Relaxed structures: Co(0001) on LaAlO3(10−10) (rhombohedral perovskite structure)

The metal film is strained to fit the substrate, and the learned potential PET-MAD placed it. DFT then relaxed the substrate's upper half and the film's two nearest planes, with the rest of the film rigid.

The strained film alone (108 Co atoms), relaxed in r2SCAN+rVV10:
108
Lattice="4.056 -9.9083 0 14.1304 0 0 0 0 27.8133" pbc="T T F"
Co 12.128 -9.697 16.661
Co 14.593 -9.33 16.658
Co 17.062 -8.964 16.661
Co 5.394 -8.595 16.657
Co 7.866 -8.231 16.658
Co 10.333 -7.863 16.661
Co 12.799 -7.496 16.659
Co 15.267 -7.129 16.661
Co 3.599 -6.762 16.658
Co 6.068 -6.396 16.66
Co 8.537 -6.029 16.661
Co 11 -5.661 16.658
Co 13.468 -5.294 16.66
Co 15.933 -4.926 16.66
Co 4.271 -4.561 16.661
Co 6.739 -4.194 16.659
Co 9.199 -3.825 16.658
Co 11.673 -3.46 16.663
Co 14.138 -3.093 16.659
Co 2.471 -2.725 16.66
Co 4.939 -2.359 16.66
Co 7.405 -1.991 16.659
Co 9.877 -1.627 16.663
Co 12.336 -1.256 16.657
Co 0.675 -0.89 16.661
Co 3.144 -0.525 16.661
Co 5.607 -0.157 16.659
Co 15.844 -9.88 18.621
Co 4.183 -9.513 18.627
Co 6.642 -9.143 18.619
Co 9.109 -8.778 18.622
Co 11.579 -8.411 18.627
Co 14.047 -8.045 18.622
Co 16.511 -7.676 18.626
Co 4.847 -7.311 18.621
Co 7.316 -6.944 18.626
Co 9.785 -6.578 18.627
Co 12.247 -6.209 18.621
Co 14.714 -5.842 18.625
Co 3.055 -5.477 18.623
Co 5.519 -5.109 18.626
Co 7.984 -4.741 18.624
Co 10.449 -4.374 18.62
Co 12.92 -4.008 18.628
Co 15.384 -3.64 18.625
Co 3.718 -3.273 18.623
Co 6.187 -2.907 18.625
Co 8.654 -2.54 18.622
Co 11.121 -2.173 18.628
Co 13.583 -1.805 18.62
Co 1.922 -1.438 18.624
Co 4.393 -1.073 18.625
Co 6.856 -0.705 18.622
Co 9.321 -0.338 18.626
Co 12.213 -9.639 20.666
Co 14.68 -9.272 20.666
Co 17.146 -8.905 20.666
Co 5.483 -8.538 20.666
Co 7.949 -8.171 20.666
Co 10.416 -7.804 20.666
Co 12.882 -7.437 20.666
Co 15.349 -7.07 20.666
Co 3.685 -6.703 20.666
Co 6.151 -6.336 20.666
Co 8.618 -5.969 20.666
Co 11.084 -5.602 20.666
Co 13.551 -5.235 20.666
Co 16.017 -4.868 20.666
Co 4.353 -4.502 20.666
Co 6.82 -4.135 20.666
Co 9.286 -3.768 20.666
Co 11.753 -3.401 20.666
Co 14.22 -3.034 20.666
Co 2.556 -2.667 20.666
Co 5.022 -2.3 20.666
Co 7.489 -1.933 20.666
Co 9.955 -1.566 20.666
Co 12.422 -1.199 20.666
Co 0.758 -0.832 20.666
Co 3.224 -0.465 20.666
Co 5.691 -0.098 20.666
Co 16.101 -9.761 22.67
Co 4.437 -9.395 22.67
Co 6.904 -9.028 22.67
Co 9.37 -8.661 22.67
Co 11.837 -8.294 22.67
Co 14.303 -7.927 22.67
Co 16.77 -7.56 22.67
Co 5.106 -7.193 22.67
Co 7.573 -6.826 22.67
Co 10.039 -6.459 22.67
Co 12.506 -6.092 22.67
Co 14.972 -5.725 22.67
Co 3.308 -5.358 22.67
Co 5.775 -4.991 22.67
Co 8.241 -4.624 22.67
Co 10.708 -4.257 22.67
Co 13.174 -3.89 22.67
Co 1.51 -3.523 22.67
Co 3.977 -3.156 22.67
Co 6.444 -2.789 22.67
Co 8.91 -2.422 22.67
Co 11.377 -2.055 22.67
Co 13.843 -1.688 22.67
Co 2.179 -1.321 22.67
Co 4.646 -0.954 22.67
Co 7.112 -0.587 22.67
Co 9.579 -0.22 22.67

The substrate's slab alone (24 Al, 24 La and 72 O atoms), relaxed in r2SCAN+rVV10:
120
Lattice="4.056 -9.9083 0 14.1304 0 0 0 0 27.8133" pbc="T T F"
O 7.016 -8.366 5.501
O 13.299 -6.458 5.5
O 4.988 -3.412 5.501
O 11.271 -1.504 5.5
La 8.982 -7.933 6.414
La 15.004 -5.385 6.414
La 6.955 -2.979 6.414
La 12.976 -0.43 6.414
O 16.021 -8.204 6.619
O 7.731 -5.211 6.62
O 13.993 -3.25 6.619
O 5.703 -0.256 6.62
Al 6.019 -9.119 6.667
Al 12.059 -6.616 6.667
Al 3.991 -4.165 6.667
Al 10.031 -1.662 6.667
O 3.483 -5.816 6.94
O 10.541 -5.791 6.939
O 1.455 -0.862 6.94
O 8.513 -0.837 6.939
O 4.624 -8.256 7.311
O 11.666 -8.208 7.312
O 2.596 -3.302 7.311
O 9.638 -3.253 7.312
Al 17.16 -7.419 7.869
Al 9.093 -4.97 7.87
Al 15.132 -2.465 7.869
Al 7.065 -0.016 7.87
La 14.159 -8.623 8.011
La 6.109 -6.216 8.011
La 12.131 -3.669 8.011
La 4.08 -1.262 8.011
O 7.168 -8.876 8.05
O 13.05 -5.984 8.05
O 5.14 -3.922 8.05
O 11.022 -1.03 8.05
O 8.605 -6.692 8.636
O 15.605 -6.535 8.636
O 6.577 -1.738 8.636
O 13.577 -1.581 8.636
O 9.688 -9.088 8.993
O 16.726 -9.02 8.992
O 7.66 -4.134 8.993
O 14.698 -4.066 8.992
O 12.225 -9.685 9.473
O 3.985 -6.816 9.473
O 10.197 -4.731 9.473
O 1.957 -1.861 9.473
La 5.013 -9.512 9.594
Al 8.104 -8.254 9.596
La 11.067 -7.043 9.595
Al 14.153 -5.771 9.596
La 2.985 -4.558 9.594
Al 6.076 -3.3 9.596
La 9.039 -2.089 9.595
Al 12.125 -0.817 9.596
O 13.668 -7.5 10.194
O 6.546 -7.362 10.194
O 11.64 -2.546 10.194
O 4.518 -2.408 10.194
O 7.598 -9.84 10.494
O 12.681 -4.996 10.494
O 5.57 -4.886 10.494
O 10.653 -0.042 10.494
Al 13.128 -9.078 11.063
La 16.221 -7.825 11.053
Al 5.055 -6.616 11.062
La 8.138 -5.34 11.054
Al 11.1 -4.123 11.063
La 14.193 -2.871 11.053
Al 3.027 -1.662 11.062
La 6.11 -0.386 11.054
O 9.008 -7.641 11.174
O 15.228 -5.575 11.174
O 6.98 -2.687 11.174
O 13.2 -0.621 11.174
O 4.506 -8.322 11.652
O 11.54 -8.247 11.652
O 2.478 -3.368 11.652
O 9.512 -3.293 11.652
O 3.607 -5.847 12.02
O 10.607 -5.688 12.02
O 1.579 -0.893 12.02
O 8.579 -0.734 12.02
O 14.053 -8.443 12.611
O 6.16 -6.42 12.611
O 12.025 -3.489 12.611
O 4.132 -1.465 12.611
La 7.077 -8.718 12.652
La 13.096 -6.162 12.652
La 5.049 -3.763 12.652
La 11.068 -1.208 12.652
Al 10.113 -7.412 12.781
Al 2.046 -4.964 12.78
Al 8.085 -2.458 12.781
Al 0.018 -0.01 12.78
O 9.562 -9.129 13.334
O 16.607 -9.08 13.333
O 7.534 -4.175 13.334
O 14.579 -4.126 13.333
O 8.669 -6.586 13.72
O 15.725 -6.565 13.719
O 6.641 -1.632 13.72
O 13.697 -1.611 13.719
O 5.203 -9.129 14.036
Al 15.216 -8.217 13.984
O 11.472 -7.183 14.036
Al 7.147 -5.766 13.984
O 3.175 -4.175 14.036
Al 13.188 -3.263 13.984
O 9.444 -2.229 14.036
Al 5.119 -0.812 13.984
La 12.252 -9.404 14.245
La 4.202 -6.998 14.245
La 10.224 -4.449 14.245
La 2.174 -2.044 14.245
O 14.234 -8.997 15.144
O 5.901 -5.9 15.145
O 12.206 -4.043 15.144
O 3.873 -0.946 15.145

The strained film alone (108 Co atoms), relaxed in r2SCAN+rVV10:
108
Lattice="4.056 -9.9083 0 14.1304 0 0 0 0 27.8133" pbc="T T F"
Co 10.18 -9.637 17.338
Co 12.646 -9.27 17.338
Co 15.113 -8.903 17.338
Co 17.58 -8.536 17.338
Co 5.916 -8.169 17.338
Co 8.382 -7.802 17.338
Co 10.849 -7.436 17.338
Co 13.315 -7.068 17.338
Co 15.782 -6.701 17.338
Co 4.117 -6.334 17.338
Co 6.584 -5.967 17.338
Co 9.05 -5.6 17.338
Co 11.517 -5.233 17.338
Co 13.984 -4.866 17.338
Co 2.32 -4.5 17.338
Co 4.787 -4.133 17.338
Co 7.253 -3.766 17.338
Co 9.72 -3.399 17.338
Co 12.186 -3.032 17.338
Co 14.653 -2.665 17.338
Co 2.988 -2.298 17.338
Co 5.455 -1.931 17.338
Co 7.921 -1.564 17.338
Co 10.388 -1.197 17.338
Co 12.854 -0.83 17.338
Co 1.19 -0.463 17.338
Co 3.657 -0.096 17.338
Co 13.917 -9.788 19.292
Co 16.384 -9.421 19.292
Co 4.72 -9.054 19.292
Co 7.186 -8.687 19.292
Co 9.653 -8.32 19.292
Co 12.119 -7.953 19.292
Co 14.586 -7.586 19.292
Co 17.052 -7.219 19.292
Co 5.388 -6.852 19.292
Co 7.855 -6.485 19.292
Co 10.321 -6.118 19.292
Co 12.788 -5.751 19.292
Co 15.254 -5.384 19.292
Co 3.591 -5.017 19.292
Co 6.057 -4.65 19.292
Co 8.524 -4.283 19.292
Co 10.99 -3.916 19.292
Co 13.457 -3.549 19.292
Co 1.793 -3.182 19.292
Co 4.259 -2.815 19.292
Co 6.726 -2.448 19.292
Co 9.192 -2.081 19.292
Co 11.659 -1.714 19.292
Co 14.125 -1.347 19.292
Co 2.461 -0.98 19.292
Co 4.928 -0.613 19.292
Co 7.395 -0.246 19.292
Co 10.218 -9.648 21.331
Co 12.685 -9.281 21.331
Co 15.151 -8.914 21.331
Co 17.618 -8.547 21.331
Co 5.954 -8.181 21.331
Co 8.42 -7.813 21.331
Co 10.887 -7.447 21.331
Co 13.353 -7.08 21.331
Co 15.82 -6.713 21.331
Co 4.156 -6.346 21.331
Co 6.623 -5.979 21.331
Co 9.089 -5.612 21.331
Co 11.556 -5.245 21.331
Co 14.022 -4.878 21.331
Co 2.358 -4.511 21.331
Co 4.825 -4.144 21.331
Co 7.291 -3.777 21.331
Co 9.758 -3.41 21.331
Co 12.224 -3.043 21.331
Co 14.691 -2.676 21.331
Co 3.027 -2.309 21.331
Co 5.493 -1.942 21.331
Co 7.96 -1.575 21.331
Co 10.427 -1.208 21.331
Co 12.893 -0.841 21.331
Co 1.229 -0.474 21.331
Co 3.696 -0.107 21.331
Co 14.106 -9.771 23.334
Co 16.573 -9.404 23.334
Co 4.909 -9.037 23.334
Co 7.375 -8.67 23.334
Co 9.842 -8.303 23.334
Co 12.308 -7.936 23.334
Co 14.775 -7.569 23.334
Co 3.111 -7.202 23.334
Co 5.577 -6.835 23.334
Co 8.044 -6.468 23.334
Co 10.51 -6.101 23.334
Co 12.977 -5.734 23.334
Co 15.444 -5.367 23.334
Co 3.78 -5 23.334
Co 6.246 -4.633 23.334
Co 8.713 -4.266 23.334
Co 11.179 -3.899 23.334
Co 13.646 -3.532 23.334
Co 1.982 -3.165 23.334
Co 4.448 -2.798 23.334
Co 6.915 -2.431 23.334
Co 9.381 -2.064 23.334
Co 11.848 -1.697 23.334
Co 14.315 -1.33 23.334
Co 2.651 -0.963 23.334
Co 5.117 -0.596 23.334
Co 7.584 -0.229 23.334
